Relaxed structures: Pmmn Cu3Ge(001) on P-6m2 InSe(0001)

4 cells of Cu3Ge(001) on 6 of InSe(0001), with [100] along [11-20]; the film is strained by +0.2% and −3.2% in the plane and +2.0% along its normal. The learned potential PET-MAD placed the film on the substrate, for up to three pairs of terminations. DFT then relaxed up to 6 Å on each side of the interface, with the rest of the substrate held and the rest of the film rigid, and the same atoms of each slab alone.

The interface (72 Cu, 24 Ge, 48 In and 48 Se atoms), relaxed in r2SCAN+rVV10:
192
Lattice="4.026 0 0 0 20.9196 0 0 0 60.48" pbc="T T F"
Se 0.005 0.007 7.746
Se 2.018 3.493 7.746
Se 0.005 6.98 7.746
Se 2.018 10.467 7.746
Se 0.005 13.953 7.746
Se 2.018 17.44 7.746
In 0.005 2.331 9.017
In 2.018 5.817 9.017
In 0.005 9.304 9.017
In 2.018 12.79 9.017
In 0.005 16.277 9.017
In 2.018 19.764 9.017
In 0 2.324 11.807
In 2.013 5.811 11.807
In 0 9.298 11.807
In 2.013 12.784 11.807
In 0 16.271 11.807
In 2.013 19.757 11.807
Se 0 0 13.075
Se 2.013 3.487 13.075
Se 0 6.973 13.075
Se 2.013 10.46 13.075
Se 0 13.946 13.075
Se 2.013 17.433 13.075
Se 2.013 1.162 16.196
Se 0 4.649 16.196
Se 2.013 8.135 16.196
Se 0 11.622 16.196
Se 2.013 15.109 16.196
Se 0 18.595 16.196
In 0 0 17.464
In 2.013 3.487 17.464
In 0 6.973 17.464
In 2.013 10.46 17.464
In 0 13.946 17.464
In 2.013 17.433 17.464
In 0 0 20.252
In 2.013 3.487 20.252
In 0 6.973 20.252
In 2.013 10.46 20.252
In 0 13.946 20.252
In 2.013 17.433 20.252
Se 2.013 1.162 21.52
Se 0 4.649 21.52
Se 2.013 8.135 21.52
Se 0 11.622 21.52
Se 2.013 15.109 21.52
Se 0 18.595 21.52
Se 0 0 24.642
Se 2.013 3.487 24.642
Se 0 6.973 24.642
Se 2.013 10.46 24.642
Se 0 13.946 24.642
Se 2.013 17.433 24.642
In 0 2.324 25.909
In 2.013 5.811 25.909
In 0 9.298 25.909
In 2.013 12.784 25.909
In 0 16.271 25.909
In 2.013 19.757 25.909
In 0 2.324 28.697
In 2.013 5.811 28.697
In 0 9.298 28.697
In 2.013 12.784 28.697
In 0 16.271 28.697
In 2.013 19.757 28.697
Se 0 0 29.965
Se 2.013 3.487 29.965
Se 0 6.973 29.965
Se 2.013 10.46 29.965
Se 0 13.946 29.965
Se 2.013 17.433 29.965
Se 2.013 1.162 33.087
Se 0 4.649 33.087
Se 2.013 8.135 33.087
Se 0 11.622 33.087
Se 2.013 15.109 33.087
Se 0 18.595 33.087
In 2.006 3.487 34.331
In 0.007 13.948 34.33
In 0.005 6.977 34.357
In 2.006 10.457 34.355
In 2.008 17.436 34.357
In 0.007 20.917 34.354
In 1.926 3.486 37.099
In 0.1 13.948 37.098
In 0.031 6.99 37.153
In 1.933 10.426 37.152
In 1.994 17.449 37.153
In 0.091 20.886 37.151
Se 2.134 1.196 38.414
Se 3.912 4.631 38.41
Se 3.916 11.657 38.416
Se 2.139 15.092 38.412
Se 2.066 8.116 38.519
Se 3.984 18.575 38.521
Cu 3.009 1.83 40.897
Cu 3.059 4.463 40.867
Cu 3.063 12.296 40.886
Cu 3.014 14.926 40.87
Cu 3.03 7.107 40.968
Cu 3.05 9.682 41.048
Cu 3.043 17.566 40.967
Cu 3.025 20.14 41.048
Ge 1.041 5.775 41.535
Ge 1.007 16.237 41.538
Ge 0.994 0.537 41.568
Cu 1.024 3.15 41.618
Ge 1.055 11.001 41.571
Cu 1.022 13.611 41.619
Cu 1.015 8.386 41.683
Cu 1.033 18.845 41.684
Cu 3.018 0.57 43.221
Ge 3.036 3.162 43.152
Cu 3.05 5.75 43.183
Ge 3.041 8.377 43.238
Cu 3.058 11.028 43.221
Ge 3.039 13.622 43.156
Cu 3.026 16.212 43.184
Ge 3.035 18.837 43.239
Cu 1.014 1.868 43.941
Cu 1.032 4.457 43.925
Cu 1.031 7.053 43.94
Cu 1.037 12.327 43.936
Cu 1.018 14.919 43.925
Cu 1.019 17.514 43.941
Cu 1.036 9.708 43.951
Cu 1.014 20.17 43.95
Cu 3.033 1.851 45.464
Cu 3.043 4.468 45.454
Cu 3.039 7.066 45.464
Cu 3.042 9.702 45.472
Cu 3.044 12.31 45.463
Cu 3.034 14.928 45.454
Cu 3.037 17.527 45.465
Cu 3.035 20.163 45.471
Ge 1.025 0.542 46.197
Cu 1.026 3.157 46.245
Ge 1.025 5.772 46.197
Cu 1.026 8.387 46.245
Ge 1.025 11.002 46.197
Cu 1.026 13.617 46.245
Ge 1.025 16.232 46.197
Cu 1.026 18.847 46.245
Cu 3.038 0.542 47.747
Cu 3.038 5.772 47.747
Cu 3.038 11.002 47.747
Cu 3.038 16.232 47.747
Ge 3.038 3.157 47.795
Ge 3.038 8.387 47.795
Ge 3.038 13.617 47.795
Ge 3.038 18.847 47.795
Cu 1.025 1.852 48.482
Cu 1.024 4.463 48.483
Cu 1.025 7.082 48.482
Cu 1.024 9.693 48.483
Cu 1.025 12.312 48.482
Cu 1.024 14.922 48.483
Cu 1.025 17.541 48.482
Cu 1.024 20.152 48.483
Cu 3.037 1.855 50.032
Cu 3.036 4.458 50.034
Cu 3.037 7.085 50.032
Cu 3.036 9.688 50.034
Cu 3.037 12.315 50.032
Cu 3.036 14.917 50.034
Cu 3.037 17.545 50.032
Cu 3.036 20.147 50.034
Ge 1.024 0.541 50.682
Cu 1.024 3.156 50.688
Ge 1.024 5.771 50.682
Cu 1.024 8.386 50.688
Ge 1.024 11.001 50.682
Cu 1.024 13.616 50.688
Ge 1.024 16.231 50.682
Cu 1.024 18.846 50.688
Cu 3.037 0.544 52.294
Cu 3.037 5.774 52.294
Cu 3.037 11.003 52.294
Cu 3.037 16.233 52.294
Ge 3.036 3.158 52.461
Ge 3.036 8.388 52.461
Ge 3.036 13.618 52.461
Ge 3.036 18.848 52.461
Cu 1.023 1.848 52.865
Cu 1.023 4.466 52.865
Cu 1.023 7.078 52.865
Cu 1.023 9.696 52.865
Cu 1.023 12.308 52.865
Cu 1.023 14.926 52.865
Cu 1.023 17.538 52.865
Cu 1.023 20.155 52.865

The strained slab of Pmmn Cu3Ge(001) alone (72 Cu and 24 Ge atoms), relaxed in r2SCAN+rVV10:
96
Lattice="4.026 0 0 0 20.9196 0 0 0 25.6" pbc="T T F"
Cu 3.039 1.859 6.892
Cu 3.039 4.46 6.891
Cu 3.039 7.09 6.892
Cu 3.039 9.69 6.892
Cu 3.039 12.319 6.892
Cu 3.039 14.92 6.891
Cu 3.039 17.549 6.892
Cu 3.039 20.149 6.892
Ge 1.026 0.544 7.266
Ge 1.026 5.775 7.266
Ge 1.026 11.004 7.266
Ge 1.026 16.234 7.266
Cu 1.026 3.16 7.46
Cu 1.026 8.39 7.462
Cu 1.026 13.619 7.46
Cu 1.026 18.849 7.462
Cu 3.041 0.545 9.076
Ge 3.041 3.16 9.07
Cu 3.041 5.774 9.076
Ge 3.041 8.39 9.071
Cu 3.041 11.005 9.077
Ge 3.041 13.62 9.07
Cu 3.041 16.234 9.076
Ge 3.041 18.849 9.07
Cu 1.028 1.845 9.748
Cu 1.028 4.474 9.749
Cu 1.028 7.074 9.748
Cu 1.028 9.705 9.749
Cu 1.028 12.305 9.749
Cu 1.028 14.934 9.749
Cu 1.028 17.534 9.748
Cu 1.028 20.165 9.749
Cu 3.042 1.845 11.296
Cu 3.042 4.474 11.297
Cu 3.042 7.074 11.296
Cu 3.042 9.704 11.297
Cu 3.042 12.305 11.296
Cu 3.042 14.934 11.296
Cu 3.042 17.534 11.296
Cu 3.042 20.164 11.297
Ge 1.029 0.545 12.005
Ge 1.029 5.775 12.005
Ge 1.029 11.005 12.005
Ge 1.029 16.234 12.005
Cu 1.029 3.159 12.053
Cu 1.029 8.389 12.053
Cu 1.029 13.619 12.053
Cu 1.029 18.849 12.053
Cu 3.042 0.545 13.555
Ge 3.042 3.159 13.603
Cu 3.042 5.775 13.555
Ge 3.042 8.389 13.603
Cu 3.042 11.005 13.555
Ge 3.042 13.619 13.603
Cu 3.042 16.234 13.555
Ge 3.042 18.849 13.603
Cu 1.028 1.854 14.29
Cu 1.028 4.465 14.291
Cu 1.028 7.084 14.29
Cu 1.028 9.695 14.291
Cu 1.028 12.314 14.29
Cu 1.028 14.925 14.291
Cu 1.028 17.544 14.29
Cu 1.028 20.155 14.291
Cu 3.04 1.858 15.839
Cu 3.039 4.46 15.841
Cu 3.04 7.088 15.839
Cu 3.039 9.69 15.841
Cu 3.04 12.317 15.839
Cu 3.039 14.92 15.841
Cu 3.04 17.547 15.839
Cu 3.039 20.15 15.841
Ge 1.027 0.544 16.49
Cu 1.027 3.159 16.496
Ge 1.027 5.774 16.49
Cu 1.027 8.389 16.496
Ge 1.027 11.004 16.49
Cu 1.027 13.618 16.496
Ge 1.027 16.233 16.49
Cu 1.027 18.848 16.496
Cu 3.041 0.546 18.102
Cu 3.041 5.776 18.102
Cu 3.041 11.006 18.102
Cu 3.041 16.236 18.102
Ge 3.04 3.161 18.268
Ge 3.04 8.39 18.268
Ge 3.04 13.62 18.268
Ge 3.04 18.85 18.268
Cu 1.027 1.85 18.673
Cu 1.026 4.468 18.673
Cu 1.027 7.08 18.673
Cu 1.026 9.698 18.673
Cu 1.027 12.31 18.673
Cu 1.026 14.928 18.673
Cu 1.027 17.54 18.673
Cu 1.026 20.158 18.673

The interface (72 Cu, 24 Ge, 48 In and 48 Se atoms), relaxed in r2SCAN+rVV10:
192
Lattice="4.026 0 0 0 20.9196 0 0 0 60.48" pbc="T T F"
Se 0.005 0.007 7.573
Se 2.018 3.493 7.573
Se 0.005 6.98 7.573
Se 2.018 10.467 7.573
Se 0.005 13.953 7.573
Se 2.018 17.44 7.573
In 0.005 2.331 8.844
In 2.018 5.817 8.844
In 0.005 9.304 8.844
In 2.018 12.79 8.844
In 0.005 16.277 8.844
In 2.018 19.764 8.844
In 0 2.324 11.634
In 2.013 5.811 11.634
In 0 9.298 11.634
In 2.013 12.784 11.634
In 0 16.271 11.634
In 2.013 19.757 11.634
Se 0 0 12.902
Se 2.013 3.487 12.902
Se 0 6.973 12.902
Se 2.013 10.46 12.902
Se 0 13.946 12.902
Se 2.013 17.433 12.902
Se 2.013 1.162 16.023
Se 0 4.649 16.023
Se 2.013 8.135 16.023
Se 0 11.622 16.023
Se 2.013 15.109 16.023
Se 0 18.595 16.023
In 0 0 17.291
In 2.013 3.487 17.291
In 0 6.973 17.291
In 2.013 10.46 17.291
In 0 13.946 17.291
In 2.013 17.433 17.291
In 0 0 20.079
In 2.013 3.487 20.079
In 0 6.973 20.079
In 2.013 10.46 20.079
In 0 13.946 20.079
In 2.013 17.433 20.079
Se 2.013 1.162 21.347
Se 0 4.649 21.347
Se 2.013 8.135 21.347
Se 0 11.622 21.347
Se 2.013 15.109 21.347
Se 0 18.595 21.347
Se 0 0 24.469
Se 2.013 3.487 24.469
Se 0 6.973 24.469
Se 2.013 10.46 24.469
Se 0 13.946 24.469
Se 2.013 17.433 24.469
In 0 2.324 25.736
In 2.013 5.811 25.736
In 0 9.298 25.736
In 2.013 12.784 25.736
In 0 16.271 25.736
In 2.013 19.757 25.736
In 0 2.324 28.524
In 2.013 5.811 28.524
In 0 9.298 28.524
In 2.013 12.784 28.524
In 0 16.271 28.524
In 2.013 19.757 28.524
Se 0 0 29.792
Se 2.013 3.487 29.792
Se 0 6.973 29.792
Se 2.013 10.46 29.792
Se 0 13.946 29.792
Se 2.013 17.433 29.792
Se 2.013 1.162 32.914
Se 0 4.649 32.914
Se 2.013 8.135 32.914
Se 0 11.622 32.914
Se 2.013 15.109 32.914
Se 0 18.595 32.914
In 2.012 10.456 34.14
In 0.002 20.915 34.141
In 2.013 3.491 34.159
In 4.021 6.976 34.208
In 0 13.951 34.159
In 2.018 17.432 34.204
In 2.025 3.532 36.924
In 1.971 10.452 36.883
In 4.008 13.963 36.924
In 0.043 20.88 36.888
In 3.993 6.992 37.035
In 2.046 17.425 37.025
Se 2.051 1.162 38.101
Se 3.987 11.619 38.123
Se 0.011 4.62 38.273
Se 1.96 8.216 38.309
Se 1.994 15.048 38.278
Se 0.05 18.638 38.299
Cu 1.271 8.94 40.931
Ge 1.158 1.111 40.975
Cu 1.168 3.711 41.038
Ge 1.218 6.308 41.02
Ge 1.268 11.573 40.954
Cu 1.262 14.182 40.969
Ge 1.203 16.801 41.035
Cu 1.156 19.412 41.005
Cu 3.18 2.387 41.701
Cu 3.193 5.04 41.713
Cu 3.271 7.62 41.678
Cu 3.277 10.268 41.658
Cu 3.273 12.856 41.682
Cu 3.258 15.501 41.694
Cu 3.179 18.085 41.699
Cu 3.174 20.738 41.683
Cu 1.179 2.4 43.24
Cu 1.189 5.028 43.246
Cu 1.245 7.657 43.193
Cu 1.25 10.257 43.182
Cu 1.247 12.861 43.207
Cu 1.236 15.473 43.217
Cu 1.179 18.106 43.234
Cu 1.175 20.723 43.221
Ge 3.202 3.716 43.928
Ge 3.252 8.954 43.908
Ge 3.248 14.169 43.92
Ge 3.198 19.412 43.919
Cu 3.196 1.098 43.99
Cu 3.229 6.35 43.991
Cu 3.256 11.555 43.971
Cu 3.22 16.788 43.991
Cu 1.205 3.72 45.499
Cu 1.22 8.949 45.476
Ge 1.219 11.562 45.549
Cu 1.219 14.175 45.486
Cu 1.204 19.407 45.493
Ge 1.205 1.103 45.56
Ge 1.213 6.339 45.558
Ge 1.21 16.79 45.56
Cu 3.224 2.404 46.279
Cu 3.225 5.033 46.277
Cu 3.224 7.634 46.279
Cu 3.225 10.263 46.277
Cu 3.224 12.863 46.279
Cu 3.225 15.493 46.277
Cu 3.224 18.093 46.279
Cu 3.225 20.723 46.277
Cu 1.21 2.42 47.777
Cu 1.213 5.017 47.773
Cu 1.21 7.649 47.777
Cu 1.213 10.247 47.773
Cu 1.21 12.879 47.777
Cu 1.213 15.477 47.773
Cu 1.21 18.109 47.777
Cu 1.213 20.706 47.773
Ge 3.225 3.718 48.465
Ge 3.225 8.948 48.465
Ge 3.225 14.178 48.465
Ge 3.225 19.407 48.465
Cu 3.225 1.103 48.552
Cu 3.225 6.333 48.552
Cu 3.225 11.563 48.552
Cu 3.225 16.793 48.552
Cu 1.21 3.721 50.025
Cu 1.21 8.951 50.025
Cu 1.21 14.181 50.025
Cu 1.21 19.411 50.025
Ge 1.213 1.105 50.076
Ge 1.213 6.335 50.076
Ge 1.213 11.565 50.076
Ge 1.213 16.795 50.076
Cu 3.224 2.43 50.763
Cu 3.224 5.009 50.761
Cu 3.224 7.66 50.763
Cu 3.224 10.239 50.761
Cu 3.224 12.89 50.763
Cu 3.224 15.469 50.761
Cu 3.224 18.119 50.763
Cu 3.224 20.699 50.761
Cu 1.21 2.437 52.308
Cu 1.212 5.003 52.309
Cu 1.21 7.667 52.308
Cu 1.212 10.233 52.309
Cu 1.21 12.897 52.308
Cu 1.212 15.463 52.309
Cu 1.21 18.127 52.308
Cu 1.212 20.693 52.309
Cu 3.224 1.103 52.929
Cu 3.224 6.333 52.929
Cu 3.224 11.563 52.929
Cu 3.224 16.793 52.929
Ge 3.223 3.719 53.023
Ge 3.223 8.949 53.023
Ge 3.223 14.179 53.023
Ge 3.223 19.409 53.023

The strained slab of Pmmn Cu3Ge(001) alone (72 Cu and 24 Ge atoms), relaxed in r2SCAN+rVV10:
96
Lattice="4.026 0 0 0 20.9196 0 0 0 25.6" pbc="T T F"
Ge 1.212 1.098 6.713
Ge 1.212 6.328 6.713
Ge 1.212 11.558 6.714
Ge 1.212 16.788 6.715
Cu 1.212 3.713 6.853
Cu 1.212 8.943 6.854
Cu 1.212 14.172 6.855
Cu 1.212 19.403 6.855
Cu 3.225 2.374 7.462
Cu 3.225 5.053 7.462
Cu 3.225 7.604 7.462
Cu 3.225 10.283 7.462
Cu 3.225 12.833 7.462
Cu 3.225 15.512 7.461
Cu 3.225 18.063 7.463
Cu 3.225 20.743 7.462
Cu 1.212 2.389 9.004
Cu 1.212 5.038 9.004
Cu 1.212 7.618 9.004
Cu 1.212 10.267 9.004
Cu 1.212 12.847 9.006
Cu 1.212 15.498 9.004
Cu 1.212 18.078 9.006
Cu 1.213 20.729 9.005
Ge 3.225 3.714 9.676
Ge 3.225 8.943 9.676
Ge 3.225 14.173 9.675
Ge 3.225 19.404 9.675
Cu 3.225 1.099 9.769
Cu 3.225 6.328 9.768
Cu 3.225 11.557 9.769
Cu 3.225 16.788 9.769
Ge 1.212 1.099 11.338
Cu 1.213 3.712 11.262
Ge 1.212 6.328 11.338
Cu 1.213 8.942 11.262
Ge 1.212 11.558 11.338
Cu 1.213 14.172 11.261
Ge 1.212 16.788 11.338
Cu 1.212 19.402 11.262
Cu 3.225 2.398 12.054
Cu 3.226 5.027 12.052
Cu 3.225 7.628 12.054
Cu 3.226 10.257 12.052
Cu 3.225 12.858 12.054
Cu 3.226 15.487 12.052
Cu 3.225 18.088 12.054
Cu 3.226 20.717 12.052
Cu 1.214 5.011 13.549
Cu 1.214 10.241 13.549
Cu 1.214 15.471 13.549
Cu 1.214 20.701 13.549
Cu 1.211 2.414 13.552
Cu 1.211 7.644 13.552
Cu 1.211 12.874 13.552
Cu 1.211 18.104 13.552
Ge 3.226 3.712 14.24
Ge 3.226 8.942 14.24
Ge 3.226 14.172 14.24
Ge 3.226 19.402 14.24
Cu 3.226 1.098 14.328
Cu 3.226 6.328 14.328
Cu 3.226 11.558 14.328
Cu 3.226 16.788 14.328
Cu 1.211 3.716 15.8
Cu 1.211 8.946 15.8
Cu 1.211 14.175 15.8
Cu 1.211 19.405 15.8
Ge 1.214 1.1 15.852
Ge 1.214 6.33 15.852
Ge 1.214 11.56 15.852
Ge 1.214 16.79 15.852
Cu 3.225 2.425 16.538
Cu 3.225 5.004 16.537
Cu 3.225 7.654 16.538
Cu 3.225 10.233 16.537
Cu 3.225 12.884 16.538
Cu 3.225 15.463 16.537
Cu 3.225 18.114 16.538
Cu 3.225 20.693 16.537
Cu 1.211 2.432 18.083
Cu 1.212 4.998 18.084
Cu 1.211 7.662 18.083
Cu 1.212 10.228 18.084
Cu 1.211 12.892 18.083
Cu 1.212 15.458 18.084
Cu 1.211 18.122 18.083
Cu 1.212 20.688 18.084
Cu 3.225 1.098 18.704
Cu 3.225 6.328 18.704
Cu 3.225 11.557 18.704
Cu 3.225 16.787 18.704
Ge 3.224 3.714 18.799
Ge 3.224 8.944 18.799
Ge 3.224 14.174 18.799
Ge 3.224 19.404 18.799
